Relaxed structures from a DFT study of In on Al's site in YAl3N4 (Cm)

They can include metastable forms and reference structures, such as a clean host or a free molecule. Learned potentials proposed many of the starting structures, and made any amorphous part.

A periodic cell (Al26InN36Y9), relaxed in r2SCAN:
72
Lattice="0 -9.8123 0 9.1326 0 5.0285 -8.6343 -4.9061 5.0669" pbc="T T T"
N 0.142 -8.166 1.33
N 0.165 -4.907 1.329
N 0.141 -1.647 1.329
Al 1.849 -8.176 2.063
Al 1.868 -4.906 2.072
Al 1.848 -1.635 2.062
Al -1.336 -8.174 2.442
Al -1.313 -4.907 2.443
Al -1.337 -1.637 2.44
N -1.216 -9.812 3.427
N 4.701 -8.178 3.437
N -1.196 -6.539 3.427
N 4.723 -4.907 3.414
N -1.198 -3.273 3.425
N 4.701 -1.634 3.437
N 1.295 -8.193 3.91
N -4.657 -6.54 3.949
N 1.291 -4.905 3.939
N -4.657 -3.272 3.949
N 1.295 -1.617 3.909
N -4.617 -9.811 3.974
N 7.148 -9.811 4.127
Al 0.404 -9.812 4.436
Al 0.422 -6.569 4.429
Al 6.331 -4.907 4.446
Al 0.422 -3.243 4.426
Al -5.515 -11.44 4.483
Al -5.515 -8.185 4.484
Al 6.298 -8.162 4.502
Al -5.528 -4.906 4.472
Al 6.297 -1.649 4.501
Y -2.727 -13.061 5.007
Y 3.19 -11.448 5.037
Y 3.191 -8.18 5.037
Y -2.728 -6.566 5.008
Y 3.219 -4.909 5.02
Y -2.692 -9.816 5.061
Y -8.609 -4.906 5.076
N -2.732 -4.908 6.307
N 0.224 -12.931 6.429
N -2.551 -11.463 6.397
N 3.367 -9.814 6.384
N -2.552 -8.165 6.396
N 0.226 -6.696 6.431
N 3.392 -6.54 6.36
N 3.391 -3.277 6.361
N -5.806 -11.451 6.514
N 0.112 -9.812 6.501
N -5.805 -8.173 6.514
N 6.022 -8.162 6.524
N -5.857 -4.905 6.504
N 6.047 -4.906 6.496
N 6.023 -1.649 6.521
Al -0.837 -11.422 7.116
Al 5.067 -9.812 7.132
Al -0.838 -8.203 7.115
Al 5.073 -6.537 7.117
In -0.799 -4.909 7.144
Al 5.073 -3.275 7.116
Al -4.036 -11.456 7.506
Al 1.885 -9.813 7.489
Al -4.035 -8.169 7.507
Al 1.931 -6.575 7.478
Al -4.107 -4.906 7.502
Al 1.93 -3.24 7.479
N 1.986 -4.907 8.436
N 2.019 -11.438 8.482
N 2.018 -8.189 8.482
N -1.425 -11.454 8.997
N -1.426 -8.17 8.997
Y 0.506 -11.442 10.079
Y 0.505 -8.184 10.078

A periodic cell (Al26InN36Y9, charge +2), relaxed in r2SCAN:
72
Lattice="0 -9.8123 0 9.1326 0 5.0285 -8.6343 -4.9061 5.0669" pbc="T T T"
N 0.126 -8.231 1.267
N 0.125 -1.585 1.267
N 0.123 -4.907 1.397
Al 1.845 -8.192 2.018
Al 1.844 -1.622 2.018
Al 1.844 -4.907 2.09
Al -1.333 -8.172 2.451
Al -1.364 -4.908 2.487
Al -1.333 -1.644 2.45
Al 4.415 -9.814 2.629
N -1.228 -9.815 3.395
N 4.715 -4.908 3.408
N 4.562 -8.108 3.468
N -1.296 -6.554 3.516
N -1.295 -3.264 3.517
N 4.563 -1.711 3.466
N 1.26 -8.203 3.836
N 1.261 -1.607 3.837
N -4.58 -9.813 3.943
N -4.578 -6.521 4.033
N 1.287 -4.906 3.976
N -4.58 -3.292 4.033
Al 0.388 -9.812 4.379
Al 6.186 -8.048 4.413
Al 0.413 -6.6 4.366
Al 6.333 -4.906 4.437
Al 0.414 -3.212 4.367
Al 6.187 -1.764 4.411
Al -5.463 -11.43 4.509
Al -5.463 -8.195 4.509
Al -5.545 -4.906 4.508
Y -2.676 -9.812 5.022
Y 8.801 -9.812 4.961
Y 3.092 -11.484 5.095
Y -8.614 -11.432 5.069
Y -8.614 -8.195 5.068
Y 3.088 -8.138 5.096
Y 3.255 -4.905 5.069
Y -2.698 -6.415 5.262
Y -2.698 -3.393 5.261
N 0.343 -12.807 6.379
N -2.569 -11.481 6.387
N 3.377 -9.812 6.366
N 6.079 -8.187 6.433
N -2.568 -8.143 6.385
N 0.347 -6.822 6.377
N 3.457 -6.519 6.441
N 3.455 -3.291 6.441
N 6.079 -1.625 6.433
N -5.836 -11.436 6.5
N 0.13 -9.813 6.481
N -5.835 -8.19 6.499
N -5.762 -4.907 6.508
N 6.077 -4.906 6.489
In -0.233 -4.909 6.937
Al -0.821 -11.388 7.106
Al 5.092 -9.812 7.084
Al -0.82 -8.238 7.105
N -2.396 -4.906 7.11
Al 5.151 -6.532 7.163
Al 5.15 -3.28 7.163
Al -4.109 -11.422 7.488
Al 1.926 -9.814 7.519
Al -4.108 -8.206 7.487
Al 2.025 -13.005 7.563
Al 2.027 -6.624 7.563
N 2.059 -11.416 8.525
N 2.06 -8.213 8.525
N 1.868 -4.91 8.51
N -1.797 -4.904 8.593
N -1.41 -11.446 8.963
N -1.41 -8.178 8.962

A periodic cell (Al26InN36Y9, charge -2), relaxed in r2SCAN:
72
Lattice="0 -9.8123 0 9.1326 0 5.0285 -8.6343 -4.9061 5.0669" pbc="T T T"
N 0.066 -8.132 1.302
N 0.181 -4.907 1.333
N 0.066 -1.682 1.301
N 2.446 -9.81 1.589
Al 1.734 -8.153 2.101
Al 1.874 -4.905 2.085
Al 1.733 -1.657 2.098
Al 4.269 -9.809 2.424
Al -1.369 -8.17 2.437
Al -1.369 -1.642 2.437
Al -1.296 -4.907 2.456
N -1.228 -9.812 3.432
N 4.7 -8.212 3.436
N -1.196 -6.543 3.421
N 4.722 -4.905 3.407
N -1.198 -3.269 3.42
N 4.699 -1.596 3.436
N -4.585 -12.975 3.883
N 1.254 -8.177 3.936
N -4.583 -6.65 3.885
N 1.253 -1.633 3.933
N -4.579 -9.812 3.982
N 1.295 -4.905 3.951
N 7.234 -9.811 4.06
Al 0.392 -9.811 4.44
Al 6.333 -4.907 4.443
Al -5.465 -11.434 4.483
Al -5.466 -8.191 4.484
Al 6.328 -8.206 4.468
Al 0.407 -6.553 4.488
Al 0.407 -3.259 4.486
Al 6.327 -1.605 4.467
Al -5.279 -4.906 4.64
Y 3.174 -8.177 5.037
Y -8.5 -4.906 5.049
Y 3.227 -4.911 5.027
Y 3.17 -1.645 5.037
Y -2.673 -9.813 5.092
Y -2.679 -6.488 5.083
Y -2.679 -3.322 5.081
N -3.805 -4.904 5.831
N 3.456 -6.547 6.335
N 3.458 -3.275 6.335
N -2.524 -11.475 6.426
N 3.371 -9.817 6.382
N -2.524 -8.15 6.424
N 0.399 -12.83 6.47
N -5.811 -11.459 6.542
N 0.124 -9.812 6.514
N -5.81 -8.163 6.542
N 6.032 -8.191 6.486
N 0.396 -6.796 6.474
N 6.084 -4.907 6.481
N 6.037 -1.621 6.486
In -0.797 -4.907 6.937
Al -0.789 -11.435 7.123
Al 5.078 -9.813 7.127
Al -0.79 -8.19 7.124
Al 5.124 -6.564 7.113
Al 5.126 -3.25 7.113
Al -4.03 -11.482 7.511
Al 1.904 -9.815 7.504
Al -4.028 -8.142 7.512
Al 2.041 -6.569 7.525
Al 2.044 -3.248 7.527
N 2.062 -11.422 8.514
N 2.062 -8.208 8.513
N 2.162 -4.909 8.486
N -1.424 -11.453 8.998
N -1.427 -8.17 8.997
Y 0.508 -11.428 10.06
Y 0.506 -8.198 10.058

A periodic cell (Al26InN36Y9, charge -1, atomic moments summing to 0.6 μB), relaxed in r2SCAN:
72
Lattice="0 -9.8123 0 9.1326 0 5.0285 -8.6343 -4.9061 5.0669" pbc="T T T"
N 0.136 -8.191 1.298
N 0.161 -4.913 1.295
N 0.137 -1.617 1.284
Al 1.845 -8.196 2.034
Al 1.861 -4.91 2.046
Al 1.846 -1.613 2.024
Al -1.335 -8.178 2.422
Al -1.312 -4.909 2.417
Al -1.334 -1.631 2.412
N -1.22 -9.813 3.418
N 4.672 -8.16 3.446
N -1.186 -6.537 3.399
N 4.702 -4.908 3.416
N -1.187 -3.273 3.385
N 4.66 -1.661 3.449
N 1.296 -8.203 3.871
N 1.304 -4.906 3.908
N 1.299 -1.597 3.857
N -4.622 -9.817 3.974
N -4.607 -6.551 3.982
N -4.607 -3.271 3.987
N 6.988 -9.825 4.274
Al 0.402 -9.811 4.41
Al 0.429 -6.576 4.402
Al 6.315 -4.906 4.445
Al 0.433 -3.228 4.378
Al -5.505 -11.453 4.482
Al -5.503 -8.181 4.481
Al 6.253 -8.15 4.539
Al -5.478 -4.912 4.502
Al 6.24 -1.673 4.546
Y 3.155 -11.458 5.048
Y -2.695 -9.81 5.049
Y 3.168 -8.182 5.038
Y -2.668 -6.557 5.034
Y 3.214 -4.908 5.034
Y -2.661 -3.261 5.03
N 0.256 -12.849 6.324
N -2.56 -11.452 6.399
N 3.364 -9.817 6.382
N -2.561 -8.177 6.403
N 0.24 -6.743 6.367
N 3.396 -6.545 6.37
N -2.692 -4.909 6.362
N 3.388 -3.283 6.385
N -5.812 -11.455 6.501
N 0.115 -9.806 6.5
N -5.816 -8.175 6.498
N -5.822 -4.905 6.507
N 6.038 -4.91 6.499
N 6.006 -8.146 6.562
N 6.001 -1.674 6.565
Al -0.833 -11.424 7.104
Al 5.066 -9.816 7.133
Al -0.837 -8.198 7.11
Al 5.071 -6.535 7.143
Al 5.067 -3.287 7.148
In -0.753 -4.872 7.251
Al -4.05 -11.455 7.503
Al 1.889 -9.815 7.494
Al -4.054 -8.174 7.503
Al 1.912 -6.565 7.472
Al -4.091 -4.91 7.532
Al 1.891 -3.263 7.48
N 2.033 -11.446 8.475
N 2.03 -8.186 8.477
N 2.089 -4.922 8.456
N -1.45 -11.448 8.999
N -1.446 -8.172 9.003
Y 0.496 -11.464 10.046
Y 0.475 -4.893 9.992
Y 0.5 -8.174 10.057

A periodic cell (Al53InN72Y18), relaxed in r2SCAN:
144
Lattice="-6.4205 -3.2708 -10.0826 -5.9223 -11.4476 0.0128 -11.8446 6.5415 0.0256" pbc="T T T"
Y -12.333 -4.903 -10.059
Y -18.25 -3.271 -10.055
Y -18.243 3.274 -10.033
N -12.192 -13.069 -8.707
N -12.196 -9.812 -8.724
N -18.114 -8.178 -8.72
N -12.205 -6.546 -8.72
N -18.112 -4.906 -8.711
N -12.194 -3.267 -8.715
N -18.123 -1.633 -8.71
N -12.201 0 -8.729
N -18.118 1.626 -8.695
N -15.453 -9.814 -8.598
N -21.374 -8.178 -8.595
N -9.523 -8.173 -8.61
N -15.454 -6.542 -8.597
N -21.355 -4.885 -8.619
N -9.549 -4.921 -8.635
N -15.452 -3.271 -8.6
N -9.55 -1.616 -8.644
N -15.44 -0.022 -8.634
Al -10.487 -9.799 -7.991
Al -16.412 -8.179 -7.976
Al -22.306 -6.496 -7.985
Al -10.5 -6.545 -7.988
Al -16.411 -4.909 -7.971
Al -10.481 -3.266 -7.981
Al -16.415 -1.648 -7.975
Al -10.501 0.007 -7.991
Al -16.387 1.592 -7.998
Al -7.803 -4.932 -7.669
Al -7.803 -1.606 -7.674
Al -13.683 -9.803 -7.62
Al -19.598 -8.18 -7.614
Al -13.691 -6.538 -7.618
Al -19.599 -4.907 -7.612
Al -13.682 -3.267 -7.615
Al -19.606 -1.643 -7.602
Al -13.684 -0.004 -7.627
N -7.812 -3.268 -6.754
N -13.56 -11.44 -6.637
N -13.563 -8.169 -6.633
N -19.463 -6.547 -6.634
N -7.64 -6.547 -6.646
N -13.567 -4.904 -6.634
N -19.489 -3.282 -6.616
N -13.569 -1.629 -6.629
N -13.539 1.633 -6.648
N -5.01 -1.441 -6.176
N -16.858 1.443 -6.151
N -11.059 -9.761 -6.125
N -16.969 -8.182 -6.109
N -11.057 -6.522 -6.118
N -16.978 -4.919 -6.105
N -11.081 -3.264 -6.118
N -16.988 -1.685 -6.11
N -11.05 -0.005 -6.119
Al -11.937 -11.384 -5.619
Al -11.948 -8.151 -5.608
Al -17.856 -6.551 -5.602
Al -11.956 -4.901 -5.607
Al -17.873 -3.296 -5.589
In -5.995 -3.268 -5.564
Al -11.955 -1.628 -5.604
Al -17.862 -0.06 -5.601
Al -11.932 1.633 -5.616
Y -9.139 -9.814 -5.028
Y -15.048 -8.177 -5.015
Y -20.914 -6.528 -4.985
Y -9.129 -6.54 -5.028
Y -15.055 -4.901 -5.016
Y -9.173 -3.27 -5.025
Y -15.068 -1.632 -5.018
Y -9.122 -0.008 -5.027
Y -14.995 1.625 -5.002
N -8.97 -11.436 -3.663
N -8.981 -8.176 -3.686
N -14.909 -6.538 -3.671
N -8.98 -4.905 -3.676
N -14.903 -3.266 -3.671
N -8.974 -1.639 -3.673
N -14.897 -0.009 -3.655
N -8.983 1.631 -3.685
N -12.241 -8.171 -3.566
N -18.168 -6.545 -3.553
N -6.313 -6.542 -3.566
N -12.237 -4.904 -3.562
N -12.229 -1.635 -3.559
N -6.313 0.001 -3.571
N -12.244 1.636 -3.57
N -14.927 3.27 -3.65
N -18.154 -3.272 -3.545
N -6.327 -3.273 -3.338
Al -7.278 -8.178 -2.944
Al -13.203 -6.539 -2.935
Al -19.111 -4.898 -2.902
Al -7.299 -4.92 -2.894
Al -13.198 -3.268 -2.935
Al -7.293 -1.624 -2.89
Al -13.192 -0.006 -2.925
Al -7.276 1.636 -2.945
Al -13.207 3.27 -2.924
Al -10.469 -8.175 -2.581
Al -16.394 -6.542 -2.566
Al -10.468 -4.908 -2.569
Al -16.387 -3.27 -2.562
Al -10.463 -1.633 -2.569
Al -16.384 0.002 -2.554
Al -4.542 0.001 -2.585
Al -10.47 1.635 -2.582
Al -4.524 -3.271 -2.52
N -10.344 -9.807 -1.598
N -10.349 -6.546 -1.59
N -16.273 -4.908 -1.578
N -4.403 -4.923 -1.57
N -10.344 -3.27 -1.586
N -16.262 -1.638 -1.577
N -4.407 -1.616 -1.578
N -10.342 0.006 -1.592
N -10.345 3.268 -1.599
N -7.843 -8.175 -1.076
N -13.771 -6.542 -1.07
N -13.767 -3.272 -1.068
N -13.749 0 -1.061
N -1.902 0.007 -1.071
N -7.837 1.634 -1.08
N -13.766 3.272 -1.057
N -7.868 -4.92 -1.044
N -7.857 -1.623 -1.04
Al -8.732 -9.807 -0.571
Al -14.655 -4.906 -0.558
Al -14.646 -1.629 -0.557
Al -2.802 -1.625 -0.565
Al -8.727 3.264 -0.575
Al -8.742 -6.551 -0.549
Al -8.738 -3.27 -0.544
Al -8.734 0.009 -0.55
Al -14.642 1.628 -0.531
Y -5.913 -8.174 0.007
Y -11.848 -6.543 0.019
Y -5.926 -4.906 0.014
Y -11.843 -3.27 0.023
Y -5.908 1.632 0.011
Y -11.833 3.271 0.021

A periodic cell (Al53InN72Y18, charge -2), relaxed in r2SCAN:
144
Lattice="-6.4205 -3.2708 -10.0826 -5.9223 -11.4476 0.0128 -11.8446 6.5415 0.0256" pbc="T T T"
Y -12.25 -4.912 -10.063
Y -18.211 -3.267 -10.052
Y -18.273 -6.524 -10.048
Y -6.411 -3.258 -10.023
Y -12.213 -1.641 -10.026
Y -18.208 0.009 -10.049
N -12.225 -9.784 -8.779
N -12.251 -6.597 -8.755
N -9.623 -5.099 -8.793
N -9.65 -1.439 -8.833
N -12.216 -13.044 -8.692
N -18.129 -8.165 -8.718
N -18.117 -4.893 -8.692
N -12.106 -3.291 -8.68
N -18.126 -1.632 -8.709
N -15.458 -0.02 -8.65
N -12.257 0.045 -8.73
N -18.137 1.63 -8.668
N -15.486 -9.772 -8.607
N -21.384 -8.177 -8.602
N -9.515 -8.221 -8.604
N -15.479 -6.523 -8.58
N -21.362 -4.889 -8.641
N -15.445 -3.255 -8.579
Al -10.521 -9.806 -8.023
Al -16.425 -8.156 -7.974
Al -10.538 -6.608 -8.037
Al -22.319 -6.488 -7.973
Al -16.411 -4.892 -7.956
Al -16.419 -1.645 -7.966
Al -10.539 0.067 -8.021
Al -16.397 1.592 -7.979
Al -10.295 -3.28 -7.944
Al -7.923 -4.959 -7.782
Al -7.935 -1.566 -7.803
Al -13.701 -9.788 -7.65
Al -19.608 -8.175 -7.606
Al -13.708 -6.543 -7.635
Al -19.615 -4.904 -7.604
Al -13.618 -3.265 -7.609
Al -19.612 -1.646 -7.602
Al -13.715 0.01 -7.622
N -8.457 -3.257 -7.281
N -13.596 -11.439 -6.684
N -7.655 -6.534 -6.672
N -13.589 -8.167 -6.639
N -19.455 -6.544 -6.628
N -13.56 -4.913 -6.641
N -19.495 -3.283 -6.607
N -13.563 -1.617 -6.623
N -13.536 1.645 -6.633
N -10.868 -12.855 -6.175
N -11.106 -9.765 -6.162
N -16.787 1.413 -6.156
N -16.967 -8.178 -6.104
N -11.068 -6.533 -6.148
N -16.976 -4.91 -6.09
N -11.087 -3.263 -6.059
N -17.012 -1.68 -6.11
N -11.034 0.001 -6.125
Al -11.952 -11.423 -5.659
Al -11.967 -8.151 -5.633
Al -17.851 -6.547 -5.596
Al -11.939 -4.886 -5.613
Al -17.886 -3.29 -5.578
Al -11.935 -1.642 -5.596
Al -17.866 -0.016 -5.621
Al -11.923 1.629 -5.614
In -6.123 -3.27 -5.528
Y -9.187 -9.818 -5.063
Y -9.138 -6.499 -5.055
Y -9.041 -3.262 -5.106
Y -15.045 -8.196 -5.008
Y -20.91 -6.537 -4.972
Y -15.039 -4.897 -5.023
Y -15.083 -1.628 -5.031
Y -9.095 -0.039 -5.017
Y -14.987 1.627 -4.978
N -8.942 -11.417 -3.691
N -8.983 -8.158 -3.738
N -14.908 -6.54 -3.681
N -8.995 -4.874 -3.691
N -14.899 -3.263 -3.678
N -8.956 -1.672 -3.657
N -14.871 -0.028 -3.652
N -8.955 1.612 -3.68
N -12.25 -8.168 -3.593
N -6.301 -6.524 -3.56
N -12.247 -4.91 -3.555
N -6.306 -0.014 -3.58
N -12.219 1.627 -3.572
N -14.913 3.264 -3.621
N -18.154 -6.547 -3.55
N -18.139 -3.26 -3.546
N -12.217 -1.63 -3.543
Al -7.278 -8.148 -2.982
Al -13.2 -6.537 -2.943
Al -19.099 -4.885 -2.908
Al -7.322 -4.882 -2.872
Al -13.191 -3.267 -2.94
N -6.291 -3.296 -2.912
Al -13.171 -0.019 -2.919
Al -7.244 1.616 -2.934
Al -13.186 3.255 -2.923
Al -7.278 -1.671 -2.831
Al -10.477 -8.162 -2.625
Al -16.384 -6.544 -2.565
Al -10.463 -4.886 -2.575
Al -16.381 -3.273 -2.563
Al -10.444 -1.643 -2.569
Al -16.359 0.001 -2.551
Al -4.527 0.001 -2.618
Al -10.447 1.623 -2.585
Al -4.488 -3.282 -2.444
N -10.348 -9.793 -1.674
N -10.373 -6.552 -1.615
N -16.283 -4.912 -1.569
N -10.352 -3.259 -1.561
N -16.244 -1.645 -1.579
N -4.339 -1.574 -1.6
N -10.308 0.011 -1.587
N -10.316 3.257 -1.608
N -4.307 -4.97 -1.536
N -7.834 -8.143 -1.131
N -13.782 -6.54 -1.08
N -13.766 -3.285 -1.074
N -13.701 -0.031 -1.052
N -1.882 0.032 -1.082
N -7.767 1.638 -1.053
N -13.704 3.248 -1.065
N -7.951 -4.938 -1.027
N -7.85 -1.596 -0.969
Al -8.742 -9.763 -0.642
Al -8.773 -6.556 -0.556
Al -14.662 -4.909 -0.555
Al -14.635 -1.636 -0.557
Al -2.776 -1.645 -0.595
Al -8.698 3.248 -0.575
Al -8.737 -3.252 -0.521
Al -8.696 0.025 -0.522
Al -14.59 1.601 -0.504
Y -5.957 -4.891 -0.096
Y -5.919 -8.17 -0.017
Y -11.86 -6.524 0.001

A periodic cell (Al53InN72Y18, charge -1, atomic moments summing to 0.7 μB), relaxed in r2SCAN:
144
Lattice="-6.4205 -3.2708 -10.0826 -5.9223 -11.4476 0.0128 -11.8446 6.5415 0.0256" pbc="T T T"
Y -18.213 -3.279 -10.051
Y -18.249 -6.534 -10.046
Y -12.245 -4.891 -10.021
Y -6.401 -3.268 -10.035
Y -12.229 -1.653 -10.019
N -9.595 -1.501 -8.762
N -12.193 -13.055 -8.702
N -12.197 -9.806 -8.74
N -18.111 -8.174 -8.707
N -12.219 -6.581 -8.723
N -9.585 -5.041 -8.741
N -18.094 -4.904 -8.691
N -18.105 -1.643 -8.704
N -12.218 0.029 -8.718
N -18.117 1.615 -8.685
N -15.454 -9.787 -8.598
N -21.37 -8.182 -8.591
N -9.506 -8.21 -8.604
N -15.449 -6.535 -8.577
N -21.345 -4.896 -8.615
N -15.417 -3.265 -8.575
N -12.078 -3.273 -8.647
N -15.434 -0.021 -8.623
Al -10.49 -9.813 -7.998
Al -16.406 -8.167 -7.966
Al -10.507 -6.592 -8.008
Al -22.306 -6.503 -7.977
Al -16.388 -4.901 -7.955
Al -16.396 -1.651 -7.964
Al -10.508 0.047 -7.998
Al -16.387 1.593 -7.987
Al -10.271 -3.271 -7.914
Al -7.871 -4.973 -7.756
Al -7.875 -1.565 -7.767
Al -13.681 -9.797 -7.627
Al -19.593 -8.18 -7.6
Al -13.685 -6.545 -7.611
Al -19.589 -4.909 -7.599
Al -13.605 -3.267 -7.594
Al -19.594 -1.656 -7.6
Al -13.683 0.002 -7.61
N -8.261 -3.266 -7.132
N -13.572 -11.443 -6.656
N -7.641 -6.548 -6.664
N -13.562 -8.173 -6.622
N -19.45 -6.547 -6.618
N -13.538 -4.912 -6.623
N -19.473 -3.286 -6.602
N -13.542 -1.624 -6.609
N -13.531 1.639 -6.625
N -4.996 -1.457 -6.178
N -16.843 1.455 -6.152
N -11.067 -9.776 -6.134
N -16.957 -8.182 -6.097
N -11.045 -6.535 -6.126
N -16.959 -4.916 -6.09
N -11.053 -3.266 -6.05
N -16.982 -1.676 -6.103
N -11.024 -0.002 -6.112
Al -11.938 -11.413 -5.633
Al -11.941 -8.157 -5.609
Al -17.84 -6.55 -5.588
Al -11.924 -4.895 -5.593
Al -17.859 -3.293 -5.577
Al -11.921 -1.638 -5.583
Al -17.858 -0.036 -5.612
Al -11.915 1.628 -5.605
In -6.084 -3.271 -5.537
Y -9.146 -9.815 -5.037
Y -15.034 -8.19 -4.997
Y -20.917 -6.543 -4.978
Y -9.117 -6.519 -5.036
Y -15.03 -4.904 -5.012
Y -9.069 -3.262 -5.048
Y -15.057 -1.634 -5.016
Y -9.094 -0.023 -5.007
Y -14.999 1.625 -4.991
N -8.943 -11.435 -3.676
N -8.966 -8.166 -3.706
N -14.892 -6.54 -3.665
N -8.971 -4.893 -3.674
N -14.885 -3.269 -3.665
N -14.87 -0.017 -3.651
N -8.946 1.62 -3.667
N -12.228 -8.169 -3.571
N -6.293 -6.535 -3.563
N -8.945 -1.652 -3.647
N -6.295 -0.008 -3.573
N -12.21 1.626 -3.561
N -14.899 3.262 -3.636
N -18.143 -6.55 -3.544
N -12.225 -4.909 -3.543
N -18.134 -3.269 -3.541
N -12.207 -1.634 -3.534
N -6.281 -3.284 -3.147
Al -7.261 -8.163 -2.959
Al -13.185 -6.538 -2.928
Al -19.091 -4.898 -2.902
Al -7.29 -4.903 -2.879
Al -13.179 -3.271 -2.925
Al -13.166 -0.014 -2.916
Al -7.237 1.626 -2.923
Al -13.176 3.256 -2.921
Al -7.26 -1.645 -2.847
Al -10.458 -8.167 -2.597
Al -16.371 -6.546 -2.553
Al -10.448 -4.897 -2.564
Al -16.37 -3.275 -2.556
Al -10.434 -1.64 -2.555
Al -4.523 -0.001 -2.598
Al -10.436 1.624 -2.569
Al -4.487 -3.278 -2.48
Al -16.357 -0.001 -2.549
N -10.334 -9.801 -1.636
N -10.343 -6.548 -1.594
N -16.267 -4.91 -1.563
N -4.342 -4.948 -1.55
N -10.322 -3.266 -1.561
N -16.234 -1.643 -1.574
N -4.362 -1.599 -1.589
N -10.296 0.005 -1.572
N -10.303 3.259 -1.593
N -7.821 -8.155 -1.103
N -13.761 -6.543 -1.064
N -13.751 -3.283 -1.058
N -13.712 -0.02 -1.05
N -1.886 0.016 -1.076
N -13.717 3.25 -1.061
N -7.882 -4.926 -1.031
N -7.811 -1.612 -0.987
N -7.767 1.632 -1.046
Al -8.725 -9.779 -0.611
Al -2.775 -1.647 -0.588
Al -8.687 3.25 -0.56
Al -8.739 -6.548 -0.549
Al -14.646 -4.911 -0.547
Al -8.71 -3.258 -0.521
Al -14.624 -1.638 -0.548
Al -8.683 0.013 -0.52
Al -14.602 1.608 -0.515
Y -5.9 -8.172 -0.007
Y -11.838 -6.53 0.015
Y -5.92 -4.907 -0.026
Y -11.791 3.262 0.023

A periodic cell (Al53InN72Y18, charge +1, atomic moments summing to 0.7 μB), relaxed in r2SCAN:
144
Lattice="-6.4205 -3.2708 -10.0826 -5.9223 -11.4476 0.0128 -11.8446 6.5415 0.0256" pbc="T T T"
Y -18.247 -6.543 -10.056
Y -24.111 -8.159 -10.005
Y -18.191 -3.284 -10.038
N -12.188 -13.05 -8.701
N -12.193 -9.791 -8.735
N -18.124 -8.182 -8.716
N -12.202 -6.552 -8.749
N -18.106 -4.918 -8.696
N -12.186 -3.282 -8.722
N -18.129 -1.611 -8.726
N -9.559 -1.606 -8.654
N -12.208 0 -8.732
N -18.132 1.597 -8.725
N -15.457 -9.812 -8.606
N -21.39 -8.181 -8.596
N -9.506 -8.188 -8.582
N -15.451 -6.545 -8.613
N -21.351 -4.884 -8.612
N -9.544 -4.918 -8.62
N -15.461 -3.268 -8.611
N -15.435 -0.024 -8.628
Al -10.495 -9.808 -7.978
Al -16.415 -8.179 -7.983
Al -10.51 -6.551 -7.992
Al -22.302 -6.488 -7.983
Al -16.399 -4.915 -7.967
Al -10.481 -3.256 -7.967
Al -16.416 -1.637 -7.981
Al -10.508 0.013 -7.999
Al -16.396 1.575 -8.016
Al -7.8 -4.939 -7.672
Al -7.817 -1.591 -7.696
Al -13.686 -9.793 -7.633
Al -19.605 -8.181 -7.607
Al -13.685 -6.54 -7.631
Al -19.595 -4.906 -7.604
Al -13.68 -3.272 -7.623
Al -19.585 -1.65 -7.582
Al -13.683 -0.01 -7.624
N -7.839 -3.263 -6.805
N -13.565 -11.431 -6.645
N -13.565 -8.167 -6.639
N -19.471 -6.544 -6.622
N -7.644 -6.546 -6.64
N -13.563 -4.907 -6.645
N -19.475 -3.283 -6.605
N -13.563 -1.64 -6.632
N -13.554 1.627 -6.637
N -5.021 -1.438 -6.176
N -16.889 1.449 -6.17
N -11.056 -9.765 -6.118
N -16.976 -8.184 -6.117
N -11.07 -6.528 -6.136
N -16.962 -4.918 -6.104
N -11.066 -3.265 -6.108
N -16.986 -1.677 -6.114
N -11.059 -0.006 -6.132
Al -11.945 -11.381 -5.62
Al -11.955 -8.156 -5.611
Al -17.846 -6.544 -5.614
Al -11.953 -4.901 -5.611
Al -17.857 -3.297 -5.585
In -6.023 -3.26 -5.625
Al -11.951 -1.632 -5.604
Al -17.869 -0.061 -5.599
Al -11.933 1.628 -5.63
Y -9.137 0.013 -5.051
Y -9.13 -9.828 -5.021
Y -15.053 -8.174 -5.023
Y -9.153 -6.564 -5.049
Y -20.931 -6.528 -4.984
Y -15.038 -4.904 -5.013
Y -9.138 -3.275 -5.024
Y -15.059 -1.626 -5.019
Y -15.029 1.62 -5.015
N -8.94 -11.449 -3.651
N -8.972 -8.183 -3.687
N -14.892 -6.547 -3.673
N -9.032 -4.943 -3.693
N -14.898 -3.259 -3.676
N -9.014 -1.61 -3.691
N -14.876 0.003 -3.652
N -8.958 1.636 -3.691
N -14.77 3.262 -3.7
N -12.226 -8.172 -3.569
N -18.106 -6.53 -3.551
N -6.305 -6.538 -3.554
N -12.248 -4.907 -3.566
N -12.234 -1.636 -3.56
N -6.302 -0.003 -3.561
N -12.181 1.617 -3.571
N -18.14 -3.268 -3.541
N -6.704 -3.274 -3.526
Al -13.05 3.266 -3.016
Al -7.271 -8.184 -2.942
Al -13.195 -6.548 -2.935
Al -7.359 -4.979 -2.905
Al -19.079 -4.895 -2.896
Al -13.199 -3.271 -2.933
Al -7.342 -1.565 -2.899
Al -13.171 -0.007 -2.922
Al -7.262 1.647 -2.943
Al -10.463 -8.179 -2.582
Al -16.356 -6.533 -2.556
Al -10.505 -4.914 -2.574
Al -16.374 -3.263 -2.563
Al -10.491 -1.637 -2.576
Al -16.363 0 -2.553
Al -4.522 -0.001 -2.586
Al -10.431 1.623 -2.577
Al -3.773 -3.276 -2.15
N -10.331 -9.815 -1.598
N -10.357 -6.549 -1.592
N -16.252 -4.898 -1.584
N -10.341 -3.272 -1.604
N -16.24 -1.631 -1.572
N -4.328 -1.601 -1.553
N -10.322 -0.005 -1.601
N -10.368 3.264 -1.584
N -4.325 -4.946 -1.536
N -7.838 -8.162 -1.077
N -13.78 -6.552 -1.071
N -7.875 -4.925 -1.06
N -13.751 -3.282 -1.064
N -7.849 -1.62 -1.052
N -7.835 1.638 -1.079
N -13.897 3.268 -1.107
N -13.698 -0.031 -1.037
N -1.854 0.04 -1.049
Al -8.722 -9.786 -0.567
Al -14.641 -4.909 -0.56
Al -8.736 -3.269 -0.56
Al -8.737 3.259 -0.56
Al -8.751 -6.55 -0.547
Al -14.627 -1.65 -0.546
Al -2.771 -1.513 -0.465
Al -8.721 0.009 -0.547
Al -14.612 1.51 -0.42
Y -5.904 -8.164 0.002
Y -11.857 -6.544 0.017
Y -5.925 -4.904 -0.025
Y -5.897 -1.636 -0.004
Y -5.9 1.63 0.011
Y -11.913 3.264 -0.019
